Relaxed crystal structures

GeSi2O6 (C2/c), relaxed in PBEsol:
{"group": "C2/c", "cell": {"a": 10.519, "b": 10.866, "c": 5.209, "beta": 119.87}, "sites": [["Ge", "4e", 0, 0.2169, 0.25], ["Si", "8f", 0.22, 0.4199, 0.3064], ["O", "8f", 0.1102, 0.1239, 0.5542], ["O", "8f", 0.1096, 0.3038, 0.1534], ["O", "8f", 0.1882, 0.4777, 0.5561]]}

GeSi2O6 (Ibam), relaxed in r2SCAN:
{"group": "Ibam", "cell": {"a": 11.057, "b": 5.105, "c": 9.262}, "sites": [["Ge", "4a", 0, 0, 0.25], ["Si", "8j", 0.1694, 0.1555, 0], ["O", "16k", 0.0888, 0.2037, 0.1437], ["O", "8j", 0.2192, 0.858, 0]]}
